Relaxed surfaces of InAsS3 (Cmc21)

Miller indices refer to the conventional cell with roughly a = 3.7 Å, b = 20.0 Å, c = 6.4 Å. A slab's termination, or an adsorbate's site, needn't be the most stable one. Unless it was free, the lattice is the bulk crystal's, which may come from another functional.

A (010) slab (2 As, 2 In and 6 S atoms), relaxed in r2SCAN:
10
Lattice="3.7128 0 0 0 6.3589 0 0 0 20.6403" pbc="T T F"
S 0 1.012 7.145
S 1.856 4.312 7.263
As 1.856 6.353 8.345
In 0 3.183 8.721
S 1.856 2.226 10.306
S 0 5.405 10.335
In 1.856 0.004 11.92
As 0 3.174 12.296
S 0 1.132 13.378
S 1.856 4.192 13.495

A (010) slab with H added as an adsorbate (4 As, 1 H, 4 In and 12 S atoms), relaxed in r2SCAN with the first 12 atoms held:
21
Lattice="3.7128 6.3589 0 -3.7128 6.3589 0 0 0 20.6403" pbc="T T F"
S 0 1.012 5.895
S 0 7.371 5.895
S -1.856 4.312 6.013
S 1.856 4.312 6.013
As -1.856 6.353 7.095
As 1.856 6.353 7.095
In 0 3.183 7.471
In 0 9.542 7.471
S 0 5.405 9.085
S -1.856 8.584 9.056
S 1.856 8.584 9.056
S 0 11.764 9.085
In -1.838 6.441 10.577
In 1.838 6.444 10.578
As 0 9.547 10.924
S 0 7.503 12.095
S 0.002 1.028 12.218
As 0.001 3.296 12.253
S -2.193 4.361 12.325
S 2.194 4.373 12.329
H -0.003 3.33 13.764

A (010) slab with H added as an adsorbate (4 As, 1 H, 4 In and 12 S atoms, net moment 1 μB), relaxed in r2SCAN with the first 12 atoms held:
21
Lattice="3.7128 6.3589 0 -3.7128 6.3589 0 0 0 20.6403" pbc="T T F"
S 0 1.012 5.895
S 0 7.371 5.895
S -1.856 4.312 6.013
S 1.856 4.312 6.013
As -1.856 6.353 7.095
As 1.856 6.353 7.095
In 0 3.183 7.471
In 0 9.542 7.471
S 0 5.405 9.085
S -1.856 8.584 9.056
S 1.856 8.584 9.056
S 0 11.764 9.085
In -1.859 6.436 10.618
In 1.85 6.381 10.642
As -0.062 3.183 11.126
As 0.074 9.529 11.093
S 0.02 7.501 12.113
S -0.011 1.099 12.156
S -1.891 4.148 12.245
S 1.439 4.393 12.581
H 0.421 5.042 13.206

A (010) slab with H added as an adsorbate (4 As, 1 H, 4 In and 12 S atoms), relaxed in r2SCAN with the first 12 atoms held:
21
Lattice="3.7128 6.3589 0 -3.7128 6.3589 0 0 0 20.6403" pbc="T T F"
S 0 1.012 5.895
S 0 7.371 5.895
S -1.856 4.312 6.013
S 1.856 4.312 6.013
As -1.856 6.353 7.095
As 1.856 6.353 7.095
In 0 3.183 7.471
In 0 9.542 7.471
S 0 5.405 9.085
S -1.856 8.584 9.056
S 1.856 8.584 9.056
S 0 11.764 9.085
In -1.864 6.446 10.635
In 1.921 6.371 10.552
As 0.026 3.253 11.083
As 0.043 9.727 11.123
S -0.049 1.182 12.148
S -1.943 4.306 12.261
S 1.661 4.325 12.273
S -0.16 7.679 12.426
H -1.253 8.047 13.138

A (010) slab (4 As, 4 In and 12 S atoms), relaxed in r2SCAN with the first 12 atoms held:
20
Lattice="3.7128 6.3589 0 -3.7128 6.3589 0 0 0 20.6403" pbc="T T F"
S 0 1.012 5.895
S 0 7.371 5.895
S -1.856 4.312 6.013
S 1.856 4.312 6.013
As -1.856 6.353 7.095
As 1.856 6.353 7.095
In 0 3.183 7.471
In 0 9.542 7.471
S 0 5.405 9.085
S -1.856 8.584 9.056
S 1.856 8.584 9.056
S 0 11.764 9.085
In -1.863 6.354 10.672
In 1.85 6.355 10.671
As -0.021 3.165 11.045
As -0.021 9.523 11.043
S -0.011 1.127 12.127
S -0.011 7.487 12.126
S -1.858 4.182 12.246
S 1.853 4.183 12.246

A (010) slab (4 As, 4 In and 12 S atoms), relaxed in HSE06+D4 with the first 12 atoms held:
20
Lattice="3.7128 6.3589 0 -3.7128 6.3589 0 0 0 20.6403" pbc="T T F"
S 0 1.012 5.895
S 0 7.371 5.895
S -1.856 4.312 6.013
S 1.856 4.312 6.013
As -1.856 6.353 7.095
As 1.856 6.353 7.095
In 0 3.183 7.471
In 0 9.542 7.471
S 0 5.405 9.085
S -1.856 8.584 9.056
S 1.856 8.584 9.056
S 0 11.764 9.085
In -1.856 6.356 10.639
In 1.856 6.356 10.639
As 0 3.176 10.962
As 0 9.535 10.962
S 0 1.141 12.044
S 0 7.5 12.044
S -1.856 4.169 12.151
S 1.856 4.169 12.151

A (010) slab with H added as an adsorbate (4 As, 1 H, 4 In and 12 S atoms, net moment 1 μB), relaxed in HSE06+D4 with the first 12 atoms held:
21
Lattice="3.7128 6.3589 0 -3.7128 6.3589 0 0 0 20.6403" pbc="T T F"
S 0 1.012 5.895
S 0 7.371 5.895
S -1.856 4.312 6.013
S 1.856 4.312 6.013
As -1.856 6.353 7.095
As 1.856 6.353 7.095
In 0 3.183 7.471
In 0 9.542 7.471
S 0 5.405 9.085
S -1.856 8.584 9.056
S 1.856 8.584 9.056
S 0 11.764 9.085
In -1.854 6.431 10.588
In 1.863 6.376 10.607
As -0.067 3.165 11.009
As 0.082 9.544 11.014
S -0.018 1.144 12.04
S 0.017 7.479 12.067
S -1.826 4.139 12.15
S 2.291 4.383 12.461
H -0.422 11.402 13.105

A (010) slab (2 As, 2 In and 6 S atoms), relaxed in RPBE:
10
Lattice="3.7128 0 0 0 6.3589 0 0 0 20.6562" pbc="T T F"
S 0 1.006 7.083
S 1.856 4.315 7.191
As 1.856 6.355 8.331
In 0 3.182 8.677
S 1.856 2.227 10.316
S 0 5.407 10.34
In 1.856 0.002 11.979
As 0 3.176 12.325
S 0 1.135 13.465
S 1.856 4.186 13.573

A (010) slab with H added as an adsorbate (4 As, 1 H, 4 In and 12 S atoms), relaxed in RPBE with the first 12 atoms held:
21
Lattice="3.7128 6.3589 0 -3.7128 6.3589 0 0 0 20.6562" pbc="T T F"
S 0 1.006 5.833
S 0 7.365 5.833
S -1.856 4.315 5.941
S 1.856 4.315 5.941
As -1.856 6.355 7.081
As 1.856 6.355 7.081
In 0 3.182 7.427
In 0 9.541 7.427
S 0 5.407 9.09
S -1.856 8.586 9.066
S 1.856 8.586 9.066
S 0 11.766 9.09
In -1.847 6.427 10.644
In 1.826 6.437 10.63
As -0.002 9.536 10.951
S -0.024 7.492 12.177
S -0.037 0.99 12.361
As 0.019 3.276 12.437
S -2.159 4.303 12.439
S 2.252 4.409 12.429
H 0.03 3.301 13.97

A (010) slab with H added as an adsorbate (4 As, 1 H, 4 In and 12 S atoms, net moment 1 μB), relaxed in RPBE with the first 12 atoms held:
21
Lattice="3.7128 6.3589 0 -3.7128 6.3589 0 0 0 20.6562" pbc="T T F"
S 0 1.006 5.833
S 0 7.365 5.833
S -1.856 4.315 5.941
S 1.856 4.315 5.941
As -1.856 6.355 7.081
As 1.856 6.355 7.081
In 0 3.182 7.427
In 0 9.541 7.427
S 0 5.407 9.09
S -1.856 8.586 9.066
S 1.856 8.586 9.066
S 0 11.766 9.09
In -1.847 6.423 10.677
In 1.872 6.369 10.71
As -0.056 3.165 11.051
As 0.062 9.546 11.208
S 0.003 1.159 12.183
S -1.787 4.153 12.312
S 0.028 7.45 12.26
S 2.27 4.356 12.725
H -0.428 11.34 13.4

A (010) slab with H added as an adsorbate (4 As, 1 H, 4 In and 12 S atoms), relaxed in RPBE with the first 12 atoms held:
21
Lattice="3.7128 6.3589 0 -3.7128 6.3589 0 0 0 20.6562" pbc="T T F"
S 0 1.006 5.833
S 0 7.365 5.833
S -1.856 4.315 5.941
S 1.856 4.315 5.941
As -1.856 6.355 7.081
As 1.856 6.355 7.081
In 0 3.182 7.427
In 0 9.541 7.427
S 0 5.407 9.09
S -1.856 8.586 9.066
S 1.856 8.586 9.066
S 0 11.766 9.09
In 1.913 6.363 10.589
In -1.868 6.437 10.706
As -0.035 3.227 11.099
As -0.02 9.701 11.185
S -0.091 1.193 12.251
S -1.905 4.283 12.345
S 1.726 4.301 12.334
S -0.142 7.691 12.594
H -1.301 8.041 13.22

A (010) slab (4 As, 4 In and 12 S atoms), relaxed in RPBE with the first 12 atoms held:
20
Lattice="3.7128 6.3589 0 -3.7128 6.3589 0 0 0 20.6562" pbc="T T F"
S 0 1.006 5.833
S 0 7.365 5.833
S -1.856 4.315 5.941
S 1.856 4.315 5.941
As -1.856 6.355 7.081
As 1.856 6.355 7.081
In 0 3.182 7.427
In 0 9.541 7.427
S 0 5.407 9.09
S -1.856 8.586 9.066
S 1.856 8.586 9.066
S 0 11.766 9.09
In -1.86 6.354 10.73
In 1.853 6.354 10.73
As -0.01 3.169 11.075
As -0.01 9.528 11.072
S -0.006 1.129 12.215
S -0.006 7.489 12.214
S -1.859 4.178 12.324
S 1.854 4.178 12.324

A (010) slab with CO added as an adsorbate (4 As, 1 C, 4 In, 1 O and 12 S atoms), relaxed in r2SCAN with the first 12 atoms held:
22
Lattice="3.7128 6.3589 0 -3.7128 6.3589 0 0 0 20.6403" pbc="T T F"
S 0 1.012 5.895
S 0 7.371 5.895
S -1.856 4.312 6.013
S 1.856 4.312 6.013
As -1.856 6.353 7.095
As 1.856 6.353 7.095
In 0 3.183 7.471
In 0 9.542 7.471
S 0 5.405 9.085
S -1.856 8.584 9.056
S 1.856 8.584 9.056
S 0 11.764 9.085
In -1.856 6.356 10.672
In 1.856 6.356 10.672
As -0.002 3.167 11.043
As 0 9.524 11.043
S 0 1.128 12.126
S 0 7.486 12.126
S -1.856 4.183 12.246
S 1.856 4.183 12.246
O 1.802 6.774 15.429
C 2.57 5.981 15.653

A (010) slab (2 As, 2 In and 6 S atoms), relaxed in r2SCAN+rVV10:
10
Lattice="3.6919 0 0 0 6.3136 0 0 0 20.6871" pbc="T T F"
S 0 1.01 7.169
S 1.846 4.281 7.279
As 1.846 6.309 8.379
In 0 3.161 8.738
S 1.846 2.204 10.332
S 0 5.36 10.355
In 1.846 0.004 11.949
As 0 3.152 12.308
S 0 1.124 13.408
S 1.846 4.167 13.518

A (010) slab with H added as an adsorbate (4 As, 1 H, 4 In and 12 S atoms), relaxed in r2SCAN+rVV10 with the first 12 atoms held:
21
Lattice="3.6919 6.3136 0 -3.6919 6.3136 0 0 0 20.6871" pbc="T T F"
S 0 1.01 5.919
S 0 7.323 5.919
S -1.846 4.281 6.029
S 1.846 4.281 6.029
As -1.846 6.309 7.129
As 1.846 6.309 7.129
In 0 3.161 7.488
In 0 9.474 7.488
S 0 5.36 9.105
S -1.846 8.517 9.082
S 1.846 8.517 9.082
S 0 11.674 9.105
In -1.837 6.381 10.619
In 1.814 6.392 10.602
As -0.003 9.472 10.927
S -0.023 7.444 12.124
S -0.036 0.997 12.249
As 0.027 3.263 12.258
S -2.128 4.283 12.342
S 2.235 4.395 12.344
H 0.046 3.306 13.769

A (010) slab with H added as an adsorbate (4 As, 1 H, 4 In and 12 S atoms, net moment 1 μB), relaxed in r2SCAN+rVV10 with the first 12 atoms held:
21
Lattice="3.6919 6.3136 0 -3.6919 6.3136 0 0 0 20.6871" pbc="T T F"
S 0 1.01 5.919
S 0 7.323 5.919
S -1.846 4.281 6.029
S 1.846 4.281 6.029
As -1.846 6.309 7.129
As 1.846 6.309 7.129
In 0 3.161 7.488
In 0 9.474 7.488
S 0 5.36 9.105
S -1.846 8.517 9.082
S 1.846 8.517 9.082
S 0 11.674 9.105
In 1.836 6.325 10.676
In -1.851 6.377 10.654
As -0.064 3.157 11.127
As 0.057 9.464 11.085
S 0.008 7.452 12.139
S -0.018 1.09 12.183
S -1.889 4.126 12.255
S 1.44 4.358 12.592
H 0.42 5.006 13.221

A (010) slab with H added as an adsorbate (4 As, 1 H, 4 In and 12 S atoms), relaxed in r2SCAN+rVV10 with the first 12 atoms held:
21
Lattice="3.6919 6.3136 0 -3.6919 6.3136 0 0 0 20.6871" pbc="T T F"
S 0 1.01 5.919
S 0 7.323 5.919
S -1.846 4.281 6.029
S 1.846 4.281 6.029
As -1.846 6.309 7.129
As 1.846 6.309 7.129
In 0 3.161 7.488
In 0 9.474 7.488
S 0 5.36 9.105
S -1.846 8.517 9.082
S 1.846 8.517 9.082
S 0 11.674 9.105
In 1.903 6.318 10.586
In -1.849 6.391 10.664
As 0.021 3.217 11.091
As 0.039 9.645 11.117
S -0.049 1.161 12.179
S -1.925 4.263 12.275
S 1.657 4.281 12.291
S -0.152 7.602 12.441
H -1.248 7.98 13.149

A (010) slab (4 As, 4 In and 12 S atoms), relaxed in r2SCAN+rVV10 with the first 12 atoms held:
20
Lattice="3.6919 6.3136 0 -3.6919 6.3136 0 0 0 20.6871" pbc="T T F"
S 0 1.01 5.919
S 0 7.323 5.919
S -1.846 4.281 6.029
S 1.846 4.281 6.029
As -1.846 6.309 7.129
As 1.846 6.309 7.129
In 0 3.161 7.488
In 0 9.474 7.488
S 0 5.36 9.105
S -1.846 8.517 9.082
S 1.846 8.517 9.082
S 0 11.674 9.105
In -1.841 6.311 10.695
In 1.853 6.31 10.696
As 0.018 3.142 11.057
As 0.019 9.455 11.062
S 0.009 1.119 12.154
S 0.011 7.428 12.157
S -1.846 4.155 12.271
S 1.851 4.156 12.27
